Relaxed structures from a DFT study of Sn on In's site beside a vacancy of Se in free-standing monolayer InSe

They can include metastable forms and reference structures, such as a clean host or a free molecule. Learned potentials proposed many of the starting structures, and made any amorphous part.

A slab (In71Se71Sn, charge +2, net moment 1 μB), relaxed in r2SCAN+rVV10:
143
Lattice="24.0428 0 0 -12.0214 20.8217 0 0 0 21" pbc="T T F"
Se -0.001 2.3 7.75
Se 4.065 2.308 7.803
Se 19.975 2.308 7.805
Se -2.015 5.831 7.834
Se 2.013 5.833 7.831
Se 12.02 16.161 7.83
Se -5.972 19.646 7.837
Se 5.968 19.645 7.838
Se 8.029 2.312 7.891
Se 12.02 2.313 7.896
Se 16.012 2.312 7.893
Se 6.024 5.796 7.882
Se 10.021 5.786 7.902
Se 14.019 5.785 7.902
Se 18.016 5.796 7.882
Se -4.012 9.261 7.893
Se -0.002 9.275 7.867
Se 4.009 9.261 7.895
Se 8.014 9.256 7.9
Se 12.02 9.253 7.903
Se 16.026 9.256 7.901
Se -6.007 12.717 7.896
Se -2.004 12.725 7.889
Se 2 12.725 7.889
Se 6.004 12.717 7.896
Se 10.009 12.714 7.894
Se 14.03 12.715 7.894
Se -7.99 16.169 7.854
Se -3.998 16.186 7.886
Se -0.002 16.189 7.888
Se 3.994 16.185 7.886
Se 7.987 16.169 7.855
Se -9.96 19.629 7.869
Se 9.955 19.631 7.872
Se -1.994 19.66 7.888
Se 1.99 19.66 7.888
In 2.023 3.474 8.926
In 22.017 3.471 8.928
In 12.02 20.773 8.928
In 4.09 0.006 9.097
In 19.947 0.006 9.1
In 6.044 3.49 9.143
In 17.996 3.491 9.145
In 0 6.975 9.118
In -5.998 17.34 9.145
In 5.994 17.339 9.146
In 10.006 17.271 9.103
In 14.034 17.271 9.103
In 12.019 0.001 9.175
In 10.031 3.477 9.178
In 14.01 3.476 9.178
In 12.02 6.945 9.185
In 4.034 6.958 9.154
In 8.031 6.951 9.178
In 16.009 6.951 9.178
In 20.006 6.959 9.154
In -2.006 10.422 9.164
In 2.003 10.423 9.165
In 6.017 10.413 9.18
In 10.019 10.404 9.181
In 14.021 10.405 9.181
In 18.023 10.412 9.18
In -4.004 13.877 9.171
In -0.002 13.882 9.171
In 4.001 13.876 9.171
In 8.005 13.865 9.169
In 12.02 13.855 9.156
In 16.035 13.866 9.169
In -1.997 17.346 9.168
In 1.994 17.346 9.169
In -3.988 20.812 9.156
In 3.984 20.812 9.157
In 2.254 3.586 11.714
In 21.792 3.577 11.718
Sn -0.005 0.33 11.83
In 4.063 0.023 11.871
In 19.973 0.023 11.874
In 6.05 3.496 11.937
In 17.991 3.496 11.939
In 0 6.953 11.897
In 4.034 6.954 11.947
In 20.007 6.953 11.946
In 12.019 13.864 11.947
In 6.01 17.349 11.933
In 10.044 17.3 11.881
In 13.996 17.301 11.881
In -6.014 17.351 11.932
In -4.007 20.812 11.944
In 4.002 20.811 11.946
In 12.019 0 11.962
In 10.027 3.476 11.965
In 14.013 3.475 11.966
In 12.02 6.946 11.974
In 8.029 6.952 11.967
In 16.012 6.952 11.967
In -2.002 10.415 11.951
In 1.997 10.415 11.951
In 6.017 10.416 11.968
In 10.018 10.41 11.969
In 14.022 10.411 11.969
In 18.023 10.415 11.968
In -8.02 13.89 11.959
In -4.008 13.881 11.957
In -0.002 13.882 11.958
In 4.003 13.88 11.958
In 8.017 13.89 11.959
In -2.003 17.348 11.955
In 1.999 17.348 11.955
Se -10.132 19.775 12.987
Se 10.125 19.773 12.989
Se 3.963 2.319 13.187
Se 7.998 2.306 13.225
Se 12.02 2.31 13.247
Se 16.042 2.306 13.226
Se 20.076 2.317 13.19
Se -1.972 5.706 13.17
Se 1.97 5.708 13.173
Se 6.006 5.781 13.236
Se 10.014 5.782 13.249
Se 14.026 5.782 13.249
Se 18.035 5.782 13.238
Se -3.997 9.239 13.234
Se -0.002 9.219 13.221
Se 3.994 9.241 13.233
Se 8.012 9.256 13.25
Se 12.02 9.259 13.25
Se 16.028 9.257 13.249
Se -6.017 12.735 13.238
Se -2.005 12.717 13.235
Se 2.001 12.717 13.236
Se 6.014 12.735 13.238
Se 10.017 12.736 13.235
Se 14.022 12.736 13.235
Se -8.044 16.241 13.214
Se -4.023 16.203 13.224
Se -0.002 16.194 13.237
Se 4.019 16.203 13.224
Se 8.041 16.24 13.214
Se 12.02 16.21 13.215
Se -6.046 19.673 13.215
Se -2.015 19.665 13.232
Se 2.01 19.665 13.233
Se 6.04 19.671 13.218

A slab (In71Se71Sn, net moment 1 μB), relaxed in r2SCAN+rVV10:
143
Lattice="24.0428 0 0 -12.0214 20.8217 0 0 0 21" pbc="T T F"
Se 0.013 2.35 7.717
Se 4.067 2.301 7.814
Se 19.993 2.299 7.834
Se -2.017 5.815 7.833
Se 2.025 5.826 7.812
Se 8.043 2.313 7.9
Se 12.028 2.314 7.911
Se 16.015 2.312 7.908
Se 6.034 5.802 7.89
Se 10.03 5.8 7.919
Se 14.023 5.799 7.923
Se 18.019 5.799 7.899
Se -4.018 9.262 7.923
Se 0.002 9.268 7.882
Se 4.025 9.268 7.918
Se 8.027 9.28 7.931
Se 12.026 9.281 7.942
Se 16.024 9.277 7.937
Se -6.021 12.739 7.949
Se -2.005 12.724 7.923
Se 2.008 12.724 7.922
Se 6.025 12.74 7.946
Se -8.025 16.221 7.94
Se -4.003 16.189 7.924
Se 0.002 16.187 7.927
Se 4.007 16.19 7.928
Se 8.026 16.22 7.936
Se 12.023 16.221 7.914
Se -10.027 19.713 7.93
Se -5.991 19.659 7.891
Se -1.994 19.658 7.921
Se 2.001 19.658 7.923
Se 5.997 19.658 7.896
Se 10.034 19.713 7.942
Se 10.025 12.754 7.953
Se 14.024 12.752 7.952
In -1.993 3.459 9.023
In 2.025 3.477 9.018
In 6.024 3.477 9.142
In 0.008 6.934 9.113
In 4.041 0.024 9.16
In 8.02 0 9.182
In 12.024 0.004 9.195
In 20.007 0.018 9.172
In 0.009 0.12 9.166
In 10.031 3.48 9.186
In 14.023 3.479 9.189
In 18.031 3.476 9.154
In -4.003 6.933 9.169
In 4.01 6.935 9.157
In 8.024 6.957 9.189
In 12.026 6.96 9.204
In 16.028 6.955 9.196
In -6.01 10.421 9.216
In -1.997 10.404 9.185
In 2.003 10.404 9.182
In 6.018 10.422 9.212
In 10.023 10.436 9.219
In 14.027 10.436 9.221
In -8.017 13.912 9.226
In -4.001 13.882 9.209
In 0.002 13.873 9.201
In 4.005 13.88 9.208
In 8.02 13.913 9.224
In 12.025 13.924 9.221
In -2.001 17.346 9.201
In 2.003 17.346 9.202
In -10.032 17.396 9.195
In -6 17.363 9.194
In 6.006 17.361 9.197
In 10.033 17.389 9.197
In 4.008 20.819 9.187
In 1.998 3.207 11.83
In 22.042 3.204 11.836
In 4.024 0.024 11.944
Sn -0.009 0.816 11.921
In 6.037 3.479 11.927
In 18.014 3.476 11.939
In 0.007 6.834 11.892
In 3.973 6.85 11.943
In 8.008 -0.002 11.969
In 12.021 0 11.98
In 20.015 0.009 11.956
In 10.03 3.478 11.97
In 14.019 3.477 11.973
In 20.075 6.85 11.955
In 8.019 6.956 11.974
In 12.025 6.96 11.989
In 16.032 6.954 11.981
In -5.996 10.398 12.002
In -1.988 10.361 11.969
In 1.992 10.36 11.967
In 6.001 10.396 11.997
In 10.02 10.442 12.004
In 14.029 10.442 12.006
In -8.027 13.937 12.012
In -3.998 13.867 11.993
In 0.001 13.854 11.987
In 3.999 13.863 11.992
In 8.026 13.931 12.01
In 12.025 13.948 12.009
In -2.005 17.34 11.986
In 2.003 17.339 11.987
In -6.009 17.361 11.978
In 6.009 17.356 11.981
In -10.083 17.493 11.975
In 10.07 17.475 11.977
In 4.012 20.816 11.974
Se -1.945 5.555 13.122
Se 1.959 5.559 13.12
Se -10.185 19.918 13.093
Se 10.173 19.889 13.098
Se 4.055 2.323 13.224
Se 8.022 2.319 13.23
Se 16.026 2.315 13.236
Se 19.996 2.313 13.236
Se 6.013 5.775 13.225
Se 18.037 5.773 13.237
Se 0.002 9.138 13.212
Se -3.982 9.18 13.234
Se 3.987 9.178 13.227
Se -8.065 16.292 13.242
Se 8.057 16.278 13.25
Se -2.009 19.662 13.249
Se 12.024 2.316 13.254
Se 10.019 5.791 13.25
Se 14.03 5.79 13.253
Se 8.018 9.261 13.268
Se 12.024 9.273 13.271
Se 16.03 9.261 13.271
Se -6.017 12.732 13.262
Se -1.999 12.677 13.254
Se 1.999 12.675 13.253
Se 6.018 12.727 13.261
Se 10.027 12.763 13.276
Se 14.02 12.762 13.279
Se -4.013 16.187 13.261
Se -0.001 16.173 13.258
Se 4.011 16.183 13.26
Se 12.022 16.272 13.283
Se -6.024 19.671 13.25
Se 2.005 19.661 13.251
Se 6.016 19.664 13.259

A slab (In71Se71Sn, net moment 1 μB), relaxed in r2SCAN+rVV10:
143
Lattice="24.0428 0 0 -12.0214 20.8217 0 0 0 21" pbc="T T F"
Se -0.001 2.236 7.749
Se 3.995 2.314 7.842
Se 20.046 2.313 7.847
Se 7.991 16.165 7.85
Se 12.018 16.15 7.816
Se -10.008 19.633 7.806
Se 9.998 19.632 7.804
Se -6.003 19.66 7.848
Se 5.994 19.66 7.846
Se 7.996 2.324 7.913
Se 12.019 2.324 7.924
Se 16.042 2.323 7.913
Se -1.985 5.786 7.872
Se 1.98 5.793 7.868
Se 5.998 5.78 7.893
Se 10.011 5.776 7.918
Se 14.028 5.776 7.92
Se 18.041 5.779 7.896
Se -4.001 9.247 7.9
Se 8.004 9.238 7.903
Se 12.019 9.234 7.908
Se 16.034 9.237 7.906
Se -0.004 9.274 7.878
Se 3.994 9.25 7.896
Se -6.005 12.71 7.891
Se -2.007 12.736 7.89
Se 1.997 12.737 7.889
Se 5.997 12.71 7.886
Se 10.008 12.696 7.882
Se 14.03 12.696 7.884
Se -8 16.166 7.853
Se -4.006 16.198 7.884
Se -0.005 16.207 7.892
Se 3.996 16.198 7.882
Se -2.006 19.677 7.894
Se 1.997 19.677 7.894
In -1.941 3.429 9.091
In 1.94 3.433 9.08
In 12.018 13.86 9.137
In 10.017 17.325 9.075
In 14.017 17.327 9.078
In -6.02 17.356 9.138
In 6.01 17.355 9.136
In -8.024 20.812 9.092
In 8.015 20.809 9.094
In 12.016 20.757 9.101
In 12.017 0.002 9.181
In 5.967 3.466 9.166
In 10.003 3.465 9.197
In 14.035 3.465 9.198
In 18.071 3.464 9.168
In -3.987 6.924 9.163
In 3.983 6.927 9.158
In 7.997 6.927 9.182
In 12.019 6.926 9.193
In 16.042 6.926 9.185
In -0.004 6.962 9.163
In -6.004 10.4 9.175
In -2.002 10.422 9.165
In 1.994 10.422 9.163
In 5.999 10.401 9.171
In 10.011 10.392 9.173
In 14.027 10.391 9.175
In -4.012 13.887 9.164
In -0.005 13.893 9.166
In 4.004 13.887 9.161
In 8.006 13.866 9.151
In 16.029 13.867 9.154
In -2.01 17.362 9.166
In 2.001 17.361 9.165
In -4.023 20.819 9.161
In 4.014 20.818 9.16
In 3.957 0.04 11.871
In 7.973 0.01 11.946
In 16.058 0.008 11.945
In 20.07 0.033 11.874
In -1.573 3.449 11.893
In 1.594 3.476 11.885
In -3.968 6.915 11.948
In 3.969 6.924 11.942
In -2.007 10.44 11.95
In 2 10.44 11.948
In -4.022 13.905 11.948
In 4.013 13.904 11.946
In 8.015 13.883 11.936
In 12.018 13.861 11.924
In 16.019 13.887 11.94
In 10.046 17.333 11.853
In 13.982 17.343 11.857
In -6.044 17.38 11.924
In 6.032 17.377 11.922
In 12.016 0.008 11.965
Sn -0.025 0.351 11.966
In 5.863 3.472 11.952
In 9.976 3.463 11.983
In 14.062 3.462 11.984
In 18.178 3.468 11.954
In 7.987 6.922 11.968
In 12.02 6.922 11.978
In 16.053 6.919 11.971
In -0.004 7.007 11.951
In -6.003 10.405 11.96
In 5.998 10.407 11.956
In 10.009 10.393 11.958
In 14.029 10.392 11.96
In -0.005 13.905 11.952
In -2.019 17.374 11.951
In 2.008 17.373 11.95
Se 20.306 2.344 13.114
Se 3.735 2.351 13.116
Se -10.119 19.704 13.079
Se 10.093 19.684 13.086
Se 7.913 2.325 13.211
Se 12.018 2.321 13.237
Se 16.125 2.322 13.212
Se -1.952 5.755 13.204
Se 1.955 5.77 13.205
Se 5.965 5.775 13.235
Se 18.075 5.771 13.238
Se -3.99 9.243 13.219
Se 3.987 9.248 13.218
Se 7.999 9.244 13.233
Se 12.019 9.246 13.238
Se 16.039 9.242 13.236
Se -0.003 9.305 13.24
Se -6.02 12.734 13.221
Se 6.011 12.733 13.219
Se 10.015 12.72 13.212
Se 14.02 12.72 13.214
Se -2.016 12.755 13.225
Se 2.007 12.755 13.224
Se -8.057 16.226 13.183
Se -4.041 16.228 13.212
Se -0.005 16.223 13.223
Se 4.029 16.226 13.21
Se 8.044 16.219 13.181
Se 12.016 16.189 13.179
Se -6.089 19.701 13.195
Se -2.033 19.688 13.226
Se 2.021 19.687 13.226
Se 6.073 19.696 13.197
Se 9.999 5.78 13.25
Se 14.039 5.779 13.251

A slab (In71Se71Sn, charge +1), relaxed in r2SCAN+rVV10:
143
Lattice="24.0428 0 0 -12.0214 20.8217 0 0 0 21" pbc="T T F"
Se -0.005 2.252 7.709
Se 19.988 2.302 7.847
Se 4.046 2.303 7.856
Se 8.022 2.312 7.93
Se 12.017 2.314 7.942
Se 16.012 2.312 7.926
Se -2.011 5.796 7.887
Se 2.004 5.798 7.891
Se 6.021 5.792 7.922
Se 18.016 5.792 7.92
Se -4.012 9.246 7.943
Se 4.005 9.247 7.943
Se -0.004 9.263 7.905
Se -6.014 12.715 7.947
Se -2.007 12.716 7.935
Se 1.998 12.716 7.934
Se 6.006 12.715 7.945
Se 10.013 12.722 7.941
Se 14.024 12.721 7.942
Se -8.006 16.182 7.907
Se -4 16.18 7.923
Se -0.005 16.184 7.933
Se 3.991 16.18 7.921
Se 7.998 16.182 7.903
Se 12.018 16.178 7.869
Se -5.983 19.647 7.874
Se 5.973 19.646 7.87
Se -10.007 19.662 7.858
Se -2 19.658 7.93
Se 1.99 19.658 7.927
Se 9.999 19.66 7.857
Se 10.019 5.787 7.951
Se 14.018 5.787 7.95
Se 8.014 9.257 7.951
Se 12.018 9.256 7.956
Se 16.023 9.257 7.952
In -1.974 3.416 8.979
In 1.959 3.416 8.976
In 10.017 17.341 9.129
In 14.017 17.343 9.131
In -7.986 20.801 9.121
In 7.976 20.803 9.115
In 12.017 20.79 9.109
In 6.021 3.478 9.181
In 10.02 3.472 9.221
In 14.016 3.471 9.219
In 18.015 3.476 9.177
In 4.017 6.933 9.198
In 8.02 6.946 9.223
In 12.019 6.945 9.232
In 16.018 6.946 9.221
In 20.021 6.93 9.196
In -0.005 6.956 9.161
In -2.004 10.408 9.207
In 1.995 10.407 9.207
In 6.008 10.408 9.226
In 10.016 10.415 9.229
In 14.021 10.415 9.23
In 18.028 10.407 9.227
In -8.016 13.881 9.213
In -4.007 13.875 9.213
In -0.004 13.874 9.212
In 3.999 13.875 9.211
In 8.009 13.882 9.21
In 12.018 13.887 9.199
In -6.003 17.345 9.18
In -2.005 17.343 9.207
In 1.996 17.343 9.205
In 5.995 17.345 9.175
In -4.006 20.811 9.192
In -0.004 20.818 9.212
In 3.997 20.811 9.188
In 2.026 3.411 11.788
In 22.024 3.39 11.791
In 4.031 0.013 11.899
In 20.002 0.012 11.893
Sn -0.009 0.556 11.906
In -0.004 6.923 11.938
In 10.064 17.415 11.909
In 13.967 17.418 11.91
In 6.006 3.486 11.969
In 10.012 3.472 12.007
In 14.025 3.471 12.006
In 18.032 3.483 11.964
In 4.001 6.902 11.985
In 8.015 6.948 12.01
In 12.019 6.947 12.019
In 16.024 6.946 12.009
In 20.041 6.894 11.983
In -1.999 10.395 11.993
In 1.991 10.395 11.993
In 6.005 10.406 12.014
In 10.016 10.426 12.016
In 14.021 10.425 12.016
In 18.033 10.404 12.015
In -8.031 13.915 12
In -4.01 13.878 11.998
In -0.004 13.871 11.998
In 4.003 13.877 11.996
In 8.024 13.915 11.998
In 12.018 13.912 11.989
In -2.01 17.346 11.993
In 2.002 17.346 11.991
In -6.019 17.358 11.965
In 6.01 17.357 11.961
In -4.02 20.815 11.979
In -0.004 20.819 11.998
In 4.011 20.814 11.975
Se 10.15 19.85 13.06
Se -10.163 19.854 13.062
Se 3.933 2.314 13.197
Se 20.101 2.31 13.195
Se -1.95 5.625 13.175
Se 1.948 5.637 13.18
Se -8.073 16.277 13.224
Se 8.062 16.276 13.223
Se 12.017 16.257 13.24
Se -6.053 19.677 13.245
Se 6.044 19.675 13.239
Se 7.98 2.308 13.257
Se 12.019 2.31 13.278
Se 16.057 2.306 13.254
Se 5.999 5.772 13.276
Se 10.01 5.782 13.288
Se 14.028 5.781 13.286
Se 18.041 5.768 13.272
Se -3.989 9.205 13.264
Se -0.004 9.199 13.263
Se 3.984 9.211 13.265
Se 8.01 9.258 13.29
Se 12.018 9.265 13.291
Se 16.027 9.256 13.289
Se -6.025 12.736 13.271
Se -2.008 12.706 13.272
Se 2.001 12.706 13.271
Se 6.018 12.738 13.269
Se 10.022 12.755 13.274
Se 14.014 12.754 13.275
Se -4.029 16.201 13.262
Se -0.004 16.19 13.269
Se 4.021 16.201 13.259
Se -2.02 19.665 13.264
Se 2.013 19.665 13.263

A slab (In71Se71Sn, charge -1), relaxed in r2SCAN+rVV10:
143
Lattice="24.0428 0 0 -12.0214 20.8217 0 0 0 21" pbc="T T F"
Se 2.036 5.863 7.699
Se 4.081 2.287 7.75
Se 20.004 2.285 7.816
Se 0.027 2.426 7.766
Se -2.028 5.825 7.762
Se 6.037 5.803 7.843
Se -0.002 9.27 7.844
Se 8.057 2.306 7.853
Se 12.035 2.308 7.865
Se 16.018 2.304 7.874
Se 10.036 5.802 7.87
Se 14.027 5.799 7.88
Se 18.022 5.793 7.868
Se -4.028 9.268 7.887
Se 4.034 9.282 7.87
Se 8.033 9.289 7.888
Se 12.028 9.29 7.905
Se 16.021 9.282 7.902
Se -2.012 12.727 7.89
Se 2.009 12.73 7.885
Se -6.034 12.752 7.928
Se 6.034 12.754 7.918
Se 10.029 12.77 7.934
Se 14.018 12.768 7.936
Se -8.05 16.245 7.947
Se -4.017 16.195 7.905
Se -0.001 16.187 7.898
Se 4.016 16.196 7.91
Se 8.044 16.243 7.943
Se 12.017 16.252 7.942
Se -6.01 19.666 7.891
Se -1.997 19.654 7.891
Se 2.007 19.654 7.895
Se 6.023 19.664 7.907
Se -10.054 19.745 7.98
Se 10.066 19.742 8.017
In 2.1 3.553 9.035
In 0.015 6.905 9.043
In -2.02 3.506 9.079
In 6.017 3.463 9.082
In 10.037 3.479 9.135
In 14.029 3.475 9.145
In 18.049 3.461 9.119
In -3.985 6.927 9.128
In 3.991 6.933 9.095
In 8.023 6.958 9.136
In -2 10.399 9.145
In 2.004 10.399 9.136
In 8.015 0.003 9.152
In 12.026 0.002 9.157
In 20.022 0.043 9.22
In 4.027 0.061 9.177
In 0.018 0.221 9.243
In 12.029 6.962 9.158
In 16.035 6.953 9.155
In -6.013 10.425 9.184
In 6.021 10.427 9.171
In 10.023 10.445 9.183
In 14.028 10.445 9.189
In -8.025 13.93 9.213
In -4.005 13.885 9.182
In -0.001 13.869 9.166
In 4.006 13.881 9.178
In 8.023 13.928 9.208
In 12.024 13.945 9.214
In -2.006 17.345 9.172
In 2.004 17.344 9.174
In -10.044 17.431 9.239
In -6.011 17.373 9.188
In 6.013 17.367 9.197
In 4.016 20.818 9.166
In 10.034 17.414 9.259
In 2.045 3.135 11.824
In 0.01 6.769 11.832
In 8.007 -0.001 11.939
In 22.023 3.108 11.884
In 6.061 3.466 11.867
In 10.043 3.477 11.918
In 14.015 3.473 11.927
In 18.001 3.455 11.904
In 3.948 6.817 11.883
In 20.098 6.817 11.915
In 16.038 6.95 11.938
In 8.019 6.955 11.919
In 12.027 6.961 11.942
In -1.988 10.339 11.927
In 1.988 10.335 11.919
In -0.003 20.817 11.942
In 4 0.028 11.97
Sn 0.036 1.029 11.956
In -5.992 10.389 11.969
In 5.993 10.379 11.955
In 10.019 10.442 11.967
In 14.031 10.444 11.973
In -0.004 13.838 11.951
In 3.991 13.847 11.962
In -8.03 13.942 12
In -3.998 13.857 11.966
In 8.014 13.921 11.993
In 12.022 13.956 12
In -2.01 17.332 11.957
In 1.996 17.328 11.959
In 6 17.342 11.982
In -6.014 17.358 11.971
In -10.095 17.528 12.021
In 10.043 17.49 12.042
In 4.008 20.808 11.952
In 8.018 20.805 12.01
Se -1.946 5.536 13.098
Se 1.968 5.539 13.085
Se 0.001 9.1 13.143
Se -10.189 19.929 13.133
Se 4.146 2.333 13.226
Se 8.054 2.323 13.188
Se 12.025 2.313 13.213
Se 15.998 2.312 13.205
Se 6.017 5.774 13.156
Se 10.022 5.791 13.198
Se 14.028 5.789 13.206
Se 18.034 5.768 13.189
Se -3.983 9.163 13.19
Se 3.985 9.156 13.173
Se 8.019 9.254 13.224
Se 12.024 9.269 13.231
Se 16.029 9.255 13.235
Se -6.016 12.722 13.235
Se -1.999 12.657 13.218
Se 1.99 12.651 13.214
Se 6.004 12.702 13.231
Se -4.008 16.174 13.238
Se -0.009 16.157 13.225
Se 3.988 16.16 13.239
Se -8.059 16.282 13.244
Se 1.991 19.65 13.22
Se -6.007 19.667 13.233
Se -2.007 19.655 13.214
Se 10.148 19.846 13.163
Se 19.916 2.304 13.259
Se 10.022 12.751 13.253
Se 14.019 12.753 13.26
Se 8.021 16.236 13.265
Se 12.018 16.252 13.301
Se 5.981 19.644 13.257

A slab (In71Se71Sn, charge -1), relaxed in r2SCAN+rVV10:
143
Lattice="24.0428 0 0 -12.0214 20.8217 0 0 0 21" pbc="T T F"
Se 3.961 2.323 7.84
Se 20.081 2.322 7.837
Se -5.995 12.706 7.837
Se 5.994 12.705 7.842
Se 10.007 12.682 7.829
Se 14.033 12.682 7.826
Se 12.02 16.143 7.771
Se -7.992 16.157 7.802
Se -4.004 16.208 7.847
Se 7.99 16.157 7.805
Se -10.011 19.627 7.752
Se 10.009 19.628 7.76
Se -6.019 19.674 7.838
Se 6.016 19.672 7.84
Se 0.002 2.199 7.873
Se 7.98 2.331 7.906
Se 12.021 2.328 7.908
Se 16.062 2.33 7.907
Se -1.968 5.771 7.868
Se 1.967 5.773 7.867
Se 5.982 5.767 7.887
Se 10.007 5.768 7.893
Se 14.034 5.768 7.892
Se 18.059 5.767 7.884
Se -3.99 9.246 7.862
Se 3.989 9.246 7.867
Se 7.999 9.223 7.867
Se 12.02 9.218 7.864
Se 16.042 9.223 7.864
Se 0 9.267 7.871
Se -2 12.743 7.855
Se 2 12.743 7.858
Se 0 16.219 7.861
Se 4.004 16.208 7.853
Se -2.007 19.688 7.868
Se 2.007 19.688 7.869
In 10.018 17.336 9.028
In 14.023 17.338 9.025
In 7.989 0 9.141
In 16.053 0 9.143
In 20.086 -0.001 9.078
In -3.958 6.919 9.138
In 3.955 6.918 9.141
In -5.996 10.397 9.126
In -1.999 10.425 9.135
In 1.997 10.425 9.137
In 5.995 10.397 9.131
In 10.009 10.381 9.126
In 14.032 10.381 9.124
In -4.012 13.893 9.119
In -0.001 13.902 9.132
In 4.011 13.892 9.124
In 8.008 13.86 9.1
In 12.021 13.854 9.079
In 16.033 13.86 9.096
In -6.029 17.36 9.102
In -2.01 17.37 9.132
In 2.009 17.371 9.135
In 6.028 17.36 9.107
In -8.069 20.819 9.076
In 12.021 0.003 9.157
In -1.941 3.432 9.205
In 1.941 3.436 9.206
In 5.927 3.448 9.166
In 18.116 3.448 9.164
In 9.995 3.461 9.18
In 14.047 3.461 9.179
In 0 6.945 9.17
In 7.984 6.914 9.157
In 12.021 6.915 9.159
In 16.057 6.914 9.154
In 12.024 20.678 9.202
In 10.041 17.308 11.806
In 13.999 17.313 11.804
In 3.907 0.041 11.865
In 7.963 0.015 11.923
In 12.021 0.011 11.941
In 16.078 0.015 11.926
In 20.133 0.042 11.867
In 7.977 6.908 11.941
In 12.021 6.909 11.944
In 16.066 6.907 11.938
In -3.964 6.955 11.921
In 3.962 6.954 11.925
In -6.004 10.417 11.909
In 6.003 10.417 11.913
In 10.009 10.379 11.91
In 14.033 10.378 11.907
In -2.012 10.464 11.919
In 2.01 10.464 11.922
In 12.021 13.841 11.863
In -4.025 13.919 11.904
In -0.001 13.924 11.916
In 4.023 13.918 11.909
In 8.015 13.87 11.884
In 16.025 13.872 11.88
In -6.055 17.383 11.887
In -2.019 17.386 11.917
In 2.017 17.387 11.92
In 6.054 17.383 11.892
In -1.46 3.542 11.999
In 1.461 3.544 12
In 5.795 3.455 11.955
In 9.963 3.458 11.965
In 14.08 3.458 11.964
In 18.25 3.455 11.954
In -0.001 7.039 11.968
Sn 0 0.29 12.088
Se 3.681 2.343 13.135
Se 20.364 2.344 13.136
Se -8.043 16.184 13.139
Se 8.041 16.182 13.144
Se 12.022 16.154 13.117
Se -10.062 19.585 13.113
Se 10.059 19.582 13.109
Se 7.896 2.329 13.188
Se 12.022 2.325 13.211
Se 16.148 2.33 13.188
Se 5.956 5.778 13.211
Se 10 5.78 13.223
Se 14.043 5.78 13.222
Se 18.086 5.779 13.209
Se -1.986 5.879 13.244
Se 1.984 5.88 13.248
Se 7.999 9.241 13.191
Se 12.022 9.239 13.192
Se 16.043 9.241 13.187
Se -4.004 9.289 13.19
Se 4.002 9.288 13.193
Se -0.002 9.366 13.218
Se -6.017 12.738 13.175
Se 6.015 12.736 13.18
Se 10.018 12.704 13.158
Se 14.026 12.704 13.157
Se -2.017 12.786 13.188
Se 2.014 12.786 13.19
Se -4.04 16.238 13.171
Se -0.001 16.24 13.188
Se 4.038 16.238 13.175
Se -6.095 19.701 13.157
Se -2.032 19.695 13.199
Se 2.029 19.696 13.201
Se 6.093 19.702 13.161
